Relaxed structures from a DFT study of the (40-45)[1-210] symmetric tilt grain boundary in hcp Ru

They can include metastable forms and reference structures, such as a clean host or a free molecule. Learned potentials proposed many of the starting structures, and made any amorphous part.

One form of the boundary (Ru144), relaxed in r2SCAN:
144
Lattice="2.7041 0 0 -1.3521 20.6829 0 0 0 35.1244" pbc="T T T"
Ru 1.352 3.472 0.113
Ru 1.352 6.133 0.331
Ru 0 1.269 0.625
Ru 1.352 19.336 0.59
Ru 0 14.543 1.222
Ru 0 17.199 1.253
Ru 1.352 9.642 1.845
Ru 1.352 12.314 1.89
Ru 0 4.78 2.107
Ru 0 7.426 2.332
Ru 1.352 2.576 2.514
Ru 0 20.633 2.479
Ru 1.352 15.982 3.12
Ru 1.352 18.564 3.258
Ru 0 13.797 3.65
Ru 0 10.865 3.843
Ru 1.352 6.013 4.096
Ru 0 1.243 4.277
Ru 0 3.78 4.492
Ru 1.352 8.624 4.478
Ru 0 17.369 5.184
Ru 0 19.945 5.248
Ru 1.352 12.468 5.35
Ru 1.352 15.156 5.567
Ru 1.352 2.178 6.259
Ru 0 7.066 6.308
Ru 1.352 4.83 6.392
Ru 0 9.634 6.567
Ru 1.352 18.698 7.185
Ru 0 13.853 7.287
Ru 1.352 11.618 7.618
Ru 0 16.429 7.643
Ru 0 0.612 7.955
Ru 0 3.356 8.148
Ru 1.352 8.084 8.419
Ru 1.352 5.508 8.781
Ru 0 10.128 9.307
Ru 0 12.723 9.476
Ru 1.352 14.973 9.503
Ru 1.352 17.608 9.566
Ru 0 19.839 9.8
Ru 1.352 1.816 9.88
Ru 0 4.072 10.597
Ru 0 6.738 10.592
Ru 1.352 8.844 11.209
Ru 1.352 11.432 11.23
Ru 0 16.289 11.426
Ru 0 0.447 11.771
Ru 0 13.68 11.752
Ru 1.352 18.518 11.962
Ru 1.352 2.658 12.44
Ru 1.352 5.355 12.469
Ru 0 7.524 13.137
Ru 0 10.126 13.116
Ru 1.352 15.007 13.49
Ru 1.352 12.343 13.65
Ru 0 19.86 13.777
Ru 0 17.217 13.909
Ru 0 3.998 14.344
Ru 0 1.361 14.35
Ru 1.352 6.171 15.021
Ru 1.352 8.81 15.017
Ru 0 13.666 15.449
Ru 0 11.013 15.596
Ru 1.352 18.531 15.728
Ru 1.352 15.879 15.915
Ru 1.352 2.659 16.245
Ru 1.352 0.046 16.275
Ru 0 4.823 16.901
Ru 0 7.497 16.923
Ru 1.352 12.336 17.416
Ru 1.352 9.708 17.541
Ru 0 17.211 17.675
Ru 0 14.55 17.893
Ru 0 1.347 18.153
Ru 1.352 19.414 18.187
Ru 1.352 3.484 18.815
Ru 1.352 6.14 18.784
Ru 0 11.041 19.407
Ru 0 8.369 19.452
Ru 1.352 15.902 19.669
Ru 1.352 13.256 19.894
Ru 1.352 0.05 20.042
Ru 0 18.107 20.076
Ru 0 4.701 20.682
Ru 0 2.119 20.82
Ru 1.352 6.886 21.212
Ru 1.352 9.818 21.405
Ru 0 14.67 21.658
Ru 1.352 19.44 21.839
Ru 0 12.059 22.04
Ru 1.352 16.903 22.054
Ru 1.352 3.313 22.746
Ru 1.352 0.738 22.81
Ru 0 8.215 22.912
Ru 0 5.527 23.129
Ru 0 18.505 23.821
Ru 1.352 13.617 23.87
Ru 0 15.853 23.954
Ru 1.352 11.049 24.129
Ru 0 1.985 24.747
Ru 1.352 6.829 24.849
Ru 1.352 4.254 25.205
Ru 0 9.065 25.18
Ru 1.352 20.071 25.517
Ru 1.352 17.327 25.71
Ru 0 12.599 25.981
Ru 0 15.175 26.343
Ru 1.352 10.555 26.869
Ru 1.352 7.96 27.038
Ru 0 3.075 27.128
Ru 0 5.71 27.065
Ru 1.352 0.844 27.363
Ru 0 18.867 27.443
Ru 1.352 13.945 28.154
Ru 1.352 16.611 28.159
Ru 0 9.251 28.792
Ru 0 11.839 28.771
Ru 1.352 4.394 28.989
Ru 1.352 7.003 29.314
Ru 1.352 20.236 29.333
Ru 0 2.165 29.524
Ru 0 15.328 30.031
Ru 0 18.025 30.003
Ru 1.352 10.556 30.678
Ru 1.352 13.159 30.699
Ru 0 5.676 31.052
Ru 0 8.34 31.213
Ru 1.352 0.823 31.339
Ru 1.352 3.466 31.471
Ru 1.352 16.685 31.906
Ru 1.352 19.322 31.913
Ru 0 11.873 32.579
Ru 0 14.512 32.583
Ru 1.352 7.017 33.011
Ru 1.352 9.67 33.158
Ru 0 2.152 33.29
Ru 0 4.804 33.477
Ru 0 18.024 33.807
Ru 0 20.637 33.838
Ru 1.352 13.186 34.485
Ru 1.352 15.86 34.463
Ru 0 8.347 34.979
Ru 0 10.975 35.104

One form of the boundary (Ru148), relaxed in r2SCAN:
148
Lattice="2.7041 0 0 -1.3521 20.6829 0 0 0 36.1441" pbc="T T T"
Ru 1.352 3.779 0.22
Ru 1.352 6.44 0.231
Ru 0 1.587 0.838
Ru 1.352 19.629 0.757
Ru 0 14.806 1.171
Ru 0 17.418 1.287
Ru 1.352 9.981 1.545
Ru 1.352 12.625 1.674
Ru 0 5.095 2.091
Ru 0 7.764 2.11
Ru 1.352 0.274 2.686
Ru 1.352 2.916 2.761
Ru 1.352 16.126 3.152
Ru 1.352 18.732 3.254
Ru 0 11.302 3.485
Ru 0 13.94 3.663
Ru 1.352 6.476 3.96
Ru 1.352 9.107 3.998
Ru 0 4.341 4.573
Ru 0 1.634 4.752
Ru 0 19.992 5.107
Ru 0 17.42 5.198
Ru 1.352 12.602 5.465
Ru 1.352 15.23 5.672
Ru 0 7.768 5.825
Ru 0 10.372 5.915
Ru 1.352 3.174 6.421
Ru 1.352 5.728 6.597
Ru 1.352 0.753 7.073
Ru 1.352 18.733 7.143
Ru 0 13.863 7.466
Ru 1.352 9.06 7.695
Ru 0 16.503 7.809
Ru 1.352 11.62 7.857
Ru 0 6.938 8.423
Ru 0 2.485 8.619
Ru 1.352 20.567 9.035
Ru 1.352 4.748 9.107
Ru 0 10.055 9.664
Ru 1.352 14.932 9.705
Ru 0 12.687 9.753
Ru 1.352 17.533 9.882
Ru 1.352 1.388 10.662
Ru 0 19.509 10.893
Ru 0 6.268 10.953
Ru 0 3.61 11.052
Ru 1.352 8.557 11.434
Ru 1.352 11.285 11.542
Ru 0 16.082 11.767
Ru 0 13.501 12.102
Ru 0 0.168 12.643
Ru 1.352 18.154 12.64
Ru 1.352 5.011 12.887
Ru 1.352 2.359 13.091
Ru 0 9.834 13.346
Ru 0 7.21 13.437
Ru 1.352 14.768 13.903
Ru 1.352 12.09 13.964
Ru 0 16.909 14.521
Ru 0 19.534 14.503
Ru 0 3.695 14.909
Ru 0 1.056 15.058
Ru 1.352 8.517 15.293
Ru 1.352 5.893 15.4
Ru 0 13.411 15.803
Ru 0 10.728 15.864
Ru 1.352 15.593 16.428
Ru 1.352 18.22 16.399
Ru 1.352 2.384 16.871
Ru 0 20.419 16.982
Ru 0 7.193 17.259
Ru 0 4.575 17.392
Ru 1.352 12.047 17.7
Ru 1.352 9.397 17.794
Ru 0 14.243 18.303
Ru 0 16.904 18.292
Ru 0 1.054 18.829
Ru 1.352 19.096 18.91
Ru 1.352 5.877 19.243
Ru 1.352 3.265 19.359
Ru 0 10.702 19.617
Ru 0 8.058 19.746
Ru 1.352 12.919 20.182
Ru 1.352 15.588 20.163
Ru 0 17.767 20.833
Ru 0 20.409 20.758
Ru 0 4.557 21.225
Ru 0 1.951 21.326
Ru 1.352 9.381 21.557
Ru 1.352 6.743 21.735
Ru 0 14.207 22.032
Ru 0 11.576 22.07
Ru 1.352 16.342 22.645
Ru 1.352 19.049 22.824
Ru 1.352 0.691 23.179
Ru 1.352 3.263 23.27
Ru 0 8.081 23.537
Ru 0 5.453 23.744
Ru 1.352 12.915 23.897
Ru 1.352 10.311 23.987
Ru 0 17.509 24.493
Ru 0 14.955 24.669
Ru 0 19.93 25.145
Ru 0 1.95 25.215
Ru 1.352 6.82 25.538
Ru 0 11.623 25.767
Ru 1.352 4.179 25.881
Ru 0 9.063 25.929
Ru 1.352 13.745 26.495
Ru 1.352 18.198 26.691
Ru 0 0.116 27.107
Ru 0 15.935 27.179
Ru 1.352 10.628 27.736
Ru 0 5.75 27.777
Ru 1.352 7.996 27.825
Ru 0 3.15 27.954
Ru 0 19.295 28.734
Ru 1.352 1.174 28.965
Ru 1.352 14.415 29.025
Ru 1.352 17.073 29.124
Ru 0 12.126 29.506
Ru 0 9.398 29.614
Ru 1.352 4.601 29.839
Ru 1.352 7.182 30.174
Ru 0 2.529 30.712
Ru 1.352 20.515 30.715
Ru 0 15.672 30.959
Ru 0 18.324 31.164
Ru 1.352 10.849 31.418
Ru 1.352 13.473 31.509
Ru 0 5.915 31.975
Ru 0 8.593 32.036
Ru 1.352 1.149 32.575
Ru 1.352 3.774 32.593
Ru 1.352 16.988 32.981
Ru 1.352 19.627 33.13
Ru 0 12.166 33.365
Ru 0 14.79 33.472
Ru 1.352 7.272 33.875
Ru 1.352 9.955 33.936
Ru 0 2.463 34.471
Ru 0 5.09 34.5
Ru 0 18.298 34.943
Ru 1.352 0.264 35.054
Ru 1.352 13.49 35.331
Ru 1.352 16.108 35.464
Ru 0 8.636 35.773
Ru 0 11.286 35.866

One form of the boundary (Ru144), relaxed in r2SCAN:
144
Lattice="2.7041 0 0 -1.3521 20.6829 0 0 0 35.2324" pbc="T T T"
Ru 0.676 1.345 0.327
Ru -0.676 19.403 0.301
Ru 0.676 14.607 0.847
Ru 0.676 17.269 0.918
Ru 2.028 9.731 1.36
Ru -0.676 12.36 1.447
Ru 0.676 4.873 1.718
Ru 0.676 7.532 1.915
Ru 2.028 2.694 2.177
Ru 0.676 20.671 2.225
Ru -0.676 15.994 2.73
Ru -0.676 18.571 3.077
Ru 0.676 11.059 3.338
Ru 0.676 13.776 3.27
Ru 2.028 6.088 3.682
Ru 2.028 8.758 3.844
Ru 0.676 1.373 3.875
Ru 0.676 3.91 4.225
Ru 0.676 20.008 5.003
Ru -0.676 12.506 5.139
Ru -0.676 15.128 5.079
Ru 0.676 17.376 5.101
Ru 0.676 7.242 5.641
Ru 2.028 5.089 6.106
Ru 0.676 1.758 6.171
Ru 2.028 9.279 6.477
Ru 0.676 13.987 6.957
Ru -0.676 18.81 7.029
Ru 0.676 11.416 7.085
Ru -0.676 16.221 7.388
Ru 2.028 0.312 7.745
Ru 2.028 3.108 7.829
Ru 0.676 7.976 8.247
Ru 0.676 5.318 8.379
Ru -0.676 12.694 8.887
Ru 2.028 10.071 8.987
Ru 0.676 17.581 9.176
Ru 0.676 14.935 9.354
Ru 0.676 1.753 9.662
Ru -0.676 19.766 9.731
Ru 2.028 6.595 10.241
Ru 2.028 3.952 10.279
Ru 0.676 11.403 10.801
Ru 0.676 8.764 10.869
Ru -0.676 16.272 11.159
Ru -0.676 13.614 11.323
Ru 2.028 0.406 11.587
Ru 0.676 18.47 11.683
Ru 0.676 2.605 12.186
Ru 0.676 5.266 12.163
Ru 2.028 10.074 12.715
Ru 2.028 7.432 12.773
Ru 0.676 14.94 13.119
Ru 0.676 12.283 13.259
Ru -0.676 19.783 13.534
Ru -0.676 17.138 13.633
Ru 2.028 1.293 14.108
Ru 2.028 3.923 14.07
Ru 0.676 8.746 14.629
Ru 0.676 6.107 14.697
Ru -0.676 13.598 15.07
Ru -0.676 10.955 15.192
Ru 0.676 18.471 15.466
Ru 0.676 15.805 15.579
Ru 0.676 2.588 15.986
Ru -0.676 20.665 16.041
Ru 2.028 4.758 16.606
Ru 2.028 7.422 16.551
Ru 0.676 12.277 17.032
Ru 0.676 9.633 17.129
Ru -0.676 17.14 17.374
Ru -0.676 14.491 17.527
Ru 2.028 1.28 17.917
Ru 0.676 19.338 17.944
Ru 0.676 3.414 18.535
Ru 0.676 6.076 18.464
Ru -0.676 10.952 18.976
Ru 2.028 8.323 19.064
Ru 0.676 15.81 19.334
Ru 0.676 13.151 19.531
Ru 0.676 0.012 19.841
Ru -0.676 17.989 19.793
Ru 2.028 4.689 20.346
Ru 2.028 2.112 20.693
Ru 0.676 6.907 20.886
Ru 0.676 9.624 20.955
Ru -0.676 14.595 21.298
Ru -0.676 11.924 21.46
Ru 0.676 19.31 21.491
Ru 0.676 16.773 21.841
Ru 0.676 0.675 22.619
Ru 0.676 3.307 22.717
Ru 2.028 5.555 22.695
Ru 2.028 8.177 22.755
Ru 0.676 13.44 23.257
Ru -0.676 15.594 23.723
Ru 0.676 18.925 23.788
Ru -0.676 11.404 24.093
Ru 2.028 1.873 24.645
Ru 0.676 6.696 24.573
Ru 0.676 9.267 24.701
Ru 2.028 4.461 25.004
Ru -0.676 17.574 25.445
Ru -0.676 20.371 25.361
Ru 0.676 12.707 25.863
Ru 0.676 15.364 25.995
Ru 2.028 7.989 26.503
Ru -0.676 10.612 26.603
Ru 0.676 3.102 26.792
Ru 0.676 5.748 26.97
Ru 2.028 0.917 27.347
Ru 0.676 18.93 27.279
Ru -0.676 14.087 27.857
Ru -0.676 16.731 27.895
Ru 0.676 9.279 28.417
Ru 0.676 11.919 28.485
Ru 2.028 4.411 28.775
Ru 2.028 7.069 28.939
Ru -0.676 20.277 29.203
Ru 0.676 2.213 29.299
Ru 0.676 15.417 29.779
Ru 0.676 18.078 29.802
Ru -0.676 10.609 30.331
Ru -0.676 13.251 30.389
Ru 0.676 5.743 30.735
Ru 0.676 8.4 30.876
Ru 2.028 0.9 31.15
Ru 2.028 3.544 31.249
Ru -0.676 16.76 31.687
Ru -0.676 19.39 31.724
Ru 0.676 11.937 32.245
Ru 0.676 14.576 32.313
Ru 2.028 7.084 32.686
Ru 2.028 9.728 32.808
Ru 0.676 2.212 33.082
Ru 0.676 4.878 33.196
Ru 0.676 18.095 33.602
Ru 2.028 0.018 33.657
Ru -0.676 13.261 34.167
Ru -0.676 15.925 34.223
Ru 0.676 8.406 34.648
Ru 0.676 11.05 34.745
Ru 2.028 3.543 34.99
Ru 2.028 6.192 35.143

The cleaved cell (Ru144, net moment 1.8 μB), relaxed in r2SCAN:
144
Lattice="2.7041 0 0 -1.3521 20.6829 0 0 0 48.2324" pbc="T T F"
Ru 0.676 2.119 6.987
Ru 2.028 4.575 6.972
Ru 0.676 6.813 7.018
Ru 2.028 9.182 7.393
Ru 0.676 11.389 7.874
Ru 0.676 14.07 7.851
Ru -0.676 16.244 8.347
Ru -0.676 18.944 8.314
Ru 2.028 0.482 8.715
Ru 2.028 3.056 8.878
Ru 0.676 5.293 9.134
Ru 0.676 7.972 9.204
Ru -0.676 12.747 9.655
Ru 2.028 10.125 9.766
Ru 0.676 17.628 10.127
Ru 0.676 14.963 10.205
Ru 0.676 1.742 10.673
Ru -0.676 19.799 10.701
Ru 2.028 6.595 11.123
Ru 2.028 3.975 11.249
Ru 0.676 11.418 11.641
Ru 0.676 8.775 11.746
Ru -0.676 16.273 12.088
Ru -0.676 13.618 12.176
Ru 2.028 0.422 12.577
Ru 0.676 18.476 12.636
Ru 0.676 5.292 13.082
Ru 0.676 2.64 13.151
Ru 2.028 10.104 13.57
Ru 2.028 7.472 13.657
Ru 0.676 14.938 14.004
Ru 0.676 12.3 14.125
Ru -0.676 19.79 14.487
Ru -0.676 17.135 14.566
Ru 2.028 3.951 15.011
Ru 2.028 1.307 15.069
Ru 0.676 8.773 15.516
Ru 0.676 6.131 15.596
Ru -0.676 13.605 15.963
Ru -0.676 10.975 16.067
Ru 0.676 18.473 16.402
Ru 0.676 15.8 16.486
Ru 0.676 2.606 16.925
Ru -0.676 20.672 16.984
Ru 2.028 7.446 17.448
Ru 2.028 4.782 17.523
Ru 0.676 12.28 17.925
Ru 0.676 9.647 18.021
Ru -0.676 17.138 18.292
Ru -0.676 14.49 18.433
Ru 2.028 1.291 18.853
Ru 0.676 19.338 18.876
Ru 0.676 6.098 19.371
Ru 0.676 3.432 19.455
Ru -0.676 10.961 19.871
Ru 2.028 8.34 19.965
Ru 0.676 15.806 20.249
Ru 0.676 13.151 20.436
Ru -0.676 17.983 20.716
Ru 0.676 0.016 20.772
Ru 2.028 4.706 21.255
Ru 2.028 2.124 21.609
Ru 0.676 6.92 21.796
Ru 0.676 9.629 21.862
Ru -0.676 14.591 22.21
Ru -0.676 11.923 22.364
Ru 0.676 19.307 22.414
Ru 0.676 16.767 22.758
Ru 0.676 0.679 23.533
Ru 0.676 3.313 23.636
Ru 2.028 5.563 23.605
Ru 2.028 8.187 23.663
Ru 0.676 13.433 24.166
Ru -0.676 15.585 24.638
Ru 0.676 18.931 24.712
Ru -0.676 11.392 24.997
Ru 0.676 6.689 25.488
Ru 2.028 1.877 25.561
Ru 0.676 9.258 25.616
Ru 2.028 4.46 25.919
Ru -0.676 20.38 26.281
Ru -0.676 17.577 26.362
Ru 0.676 12.704 26.768
Ru 0.676 15.37 26.903
Ru 2.028 7.979 27.418
Ru -0.676 10.605 27.508
Ru 0.676 3.102 27.711
Ru 0.676 5.742 27.888
Ru 0.676 18.938 28.199
Ru 2.028 0.92 28.274
Ru -0.676 14.088 28.753
Ru -0.676 16.739 28.81
Ru 0.676 9.272 29.322
Ru 0.676 11.915 29.385
Ru 2.028 4.406 29.699
Ru 2.028 7.057 29.858
Ru -0.676 20.284 30.133
Ru 0.676 2.217 30.229
Ru 0.676 15.421 30.68
Ru 0.676 18.083 30.721
Ru -0.676 10.601 31.226
Ru -0.676 13.25 31.281
Ru 0.676 5.732 31.666
Ru 0.676 8.391 31.78
Ru 2.028 0.914 32.097
Ru 2.028 3.545 32.185
Ru -0.676 16.766 32.591
Ru -0.676 19.408 32.649
Ru 0.676 11.929 33.132
Ru 0.676 14.575 33.192
Ru 2.028 7.072 33.599
Ru 2.028 9.729 33.694
Ru 0.676 2.238 34.034
Ru 0.676 4.873 34.152
Ru 0.676 18.097 34.519
Ru 2.028 0.041 34.606
Ru -0.676 13.264 35.038
Ru -0.676 15.91 35.107
Ru 0.676 8.407 35.534
Ru 0.676 11.054 35.628
Ru 2.028 3.561 35.984
Ru 2.028 6.203 36.073
Ru -0.676 19.424 36.442
Ru 0.676 1.373 36.531
Ru 0.676 14.565 36.968
Ru 0.676 17.227 37.018
Ru 2.028 9.72 37.458
Ru -0.676 12.381 37.528
Ru 0.676 4.907 37.959
Ru 0.676 7.562 38.042
Ru 2.028 0.07 38.423
Ru 2.028 2.716 38.493
Ru -0.676 15.936 38.898
Ru -0.676 18.574 38.962
Ru 0.676 11.076 39.423
Ru 0.676 13.712 39.485
Ru 2.028 6.185 39.822
Ru 2.028 8.868 39.86
Ru 0.676 1.352 40.282
Ru 0.676 4.015 40.318
Ru 0.676 17.21 40.77
Ru 0.676 19.872 40.786
Ru -0.676 12.393 41.182
Ru -0.676 15.067 41.26

The cleaved cell (Ru144, net moment 1.6 μB), relaxed in r2SCAN with forces of up to 0.10 eV/Å left:
144
Lattice="2.7041 0 0 -1.3521 20.6829 0 0 0 48.2324" pbc="T T F"
Ru -0.676 15.432 6.944
Ru -0.676 12.775 7.023
Ru 0.676 17.599 7.422
Ru 0.676 20.342 7.442
Ru 0.676 1.927 7.919
Ru 2.028 4.519 7.938
Ru 0.676 6.781 8.01
Ru 2.028 9.173 8.369
Ru 0.676 14.082 8.73
Ru 0.676 11.433 8.78
Ru -0.676 18.968 9.223
Ru -0.676 16.314 9.294
Ru 2.028 0.449 9.792
Ru 2.028 3.008 9.849
Ru 0.676 5.238 10.095
Ru 0.676 7.956 10.186
Ru -0.676 12.713 10.671
Ru 2.028 10.083 10.78
Ru 0.676 14.917 11.235
Ru 0.676 17.594 11.168
Ru 0.676 1.749 11.698
Ru -0.676 19.802 11.74
Ru 2.028 6.586 12.106
Ru 2.028 3.979 12.223
Ru 0.676 11.396 12.616
Ru 0.676 8.764 12.727
Ru -0.676 16.259 13.079
Ru -0.676 13.608 13.172
Ru 2.028 0.406 13.592
Ru 0.676 18.45 13.655
Ru 0.676 5.277 14.069
Ru 0.676 2.633 14.155
Ru 2.028 7.451 14.641
Ru 2.028 10.091 14.568
Ru 0.676 14.916 15.014
Ru 0.676 12.28 15.115
Ru -0.676 19.779 15.5
Ru -0.676 17.115 15.568
Ru 2.028 3.94 16.008
Ru 2.028 1.297 16.07
Ru 0.676 8.756 16.504
Ru 0.676 6.12 16.589
Ru -0.676 13.585 16.96
Ru -0.676 10.956 17.064
Ru 0.676 18.452 17.403
Ru 0.676 15.781 17.492
Ru 0.676 2.597 17.929
Ru -0.676 20.66 17.99
Ru 2.028 7.433 18.439
Ru 2.028 4.772 18.519
Ru 0.676 12.266 18.92
Ru 0.676 9.634 19.015
Ru -0.676 17.124 19.299
Ru -0.676 14.473 19.436
Ru 2.028 1.277 19.854
Ru 0.676 19.323 19.878
Ru 0.676 6.085 20.369
Ru 0.676 3.418 20.457
Ru -0.676 10.946 20.87
Ru 2.028 8.322 20.958
Ru 0.676 15.789 21.25
Ru 0.676 13.136 21.434
Ru -0.676 17.968 21.72
Ru 0.676 0.004 21.776
Ru 2.028 4.698 22.253
Ru 2.028 2.114 22.604
Ru 0.676 6.912 22.794
Ru 0.676 9.616 22.854
Ru -0.676 14.578 23.21
Ru -0.676 11.906 23.363
Ru 0.676 19.294 23.415
Ru 0.676 16.753 23.761
Ru 0.676 0.669 24.531
Ru 0.676 3.303 24.637
Ru 2.028 5.555 24.604
Ru 2.028 8.179 24.661
Ru 0.676 13.419 25.162
Ru -0.676 15.568 25.641
Ru 0.676 18.922 25.713
Ru -0.676 11.385 25.999
Ru 0.676 6.68 26.489
Ru 2.028 1.87 26.555
Ru 0.676 9.251 26.615
Ru 2.028 4.452 26.917
Ru -0.676 20.369 27.286
Ru -0.676 17.568 27.364
Ru 0.676 12.696 27.768
Ru 0.676 15.361 27.903
Ru 2.028 7.975 28.418
Ru -0.676 10.598 28.511
Ru 0.676 3.097 28.71
Ru 0.676 5.736 28.89
Ru 0.676 18.933 29.195
Ru 2.028 0.914 29.274
Ru -0.676 14.079 29.758
Ru -0.676 16.73 29.813
Ru 0.676 9.265 30.325
Ru 0.676 11.91 30.385
Ru 2.028 4.4 30.697
Ru 2.028 7.051 30.858
Ru -0.676 20.277 31.135
Ru 0.676 2.209 31.227
Ru 0.676 15.415 31.683
Ru 0.676 18.08 31.716
Ru -0.676 10.598 32.233
Ru -0.676 13.245 32.282
Ru 0.676 5.725 32.666
Ru 0.676 8.389 32.779
Ru 2.028 0.906 33.09
Ru 2.028 3.539 33.183
Ru -0.676 16.761 33.587
Ru -0.676 19.398 33.649
Ru 0.676 11.936 34.13
Ru 0.676 14.577 34.206
Ru 2.028 7.07 34.601
Ru 2.028 9.724 34.708
Ru 0.676 2.23 35.031
Ru 0.676 4.867 35.146
Ru 0.676 18.097 35.518
Ru 2.028 0.037 35.603
Ru -0.676 13.257 36.05
Ru -0.676 15.902 36.1
Ru 0.676 8.407 36.521
Ru 0.676 11.059 36.616
Ru 2.028 3.533 36.984
Ru 2.028 6.196 37.067
Ru -0.676 19.395 37.448
Ru 0.676 1.354 37.529
Ru 0.676 14.602 38.005
Ru 0.676 17.25 38.053
Ru 2.028 9.746 38.493
Ru -0.676 12.402 38.566
Ru 0.676 4.905 38.932
Ru 0.676 7.554 39.02
Ru 2.028 0.065 39.432
Ru 2.028 2.687 39.493
Ru -0.676 15.888 39.854
Ru -0.676 18.56 39.866
Ru 0.676 11.026 40.351
Ru 0.676 13.72 40.368
Ru 2.028 6.17 40.816
Ru 2.028 8.848 40.844
Ru 0.676 1.369 41.195
Ru 0.676 4.018 41.288
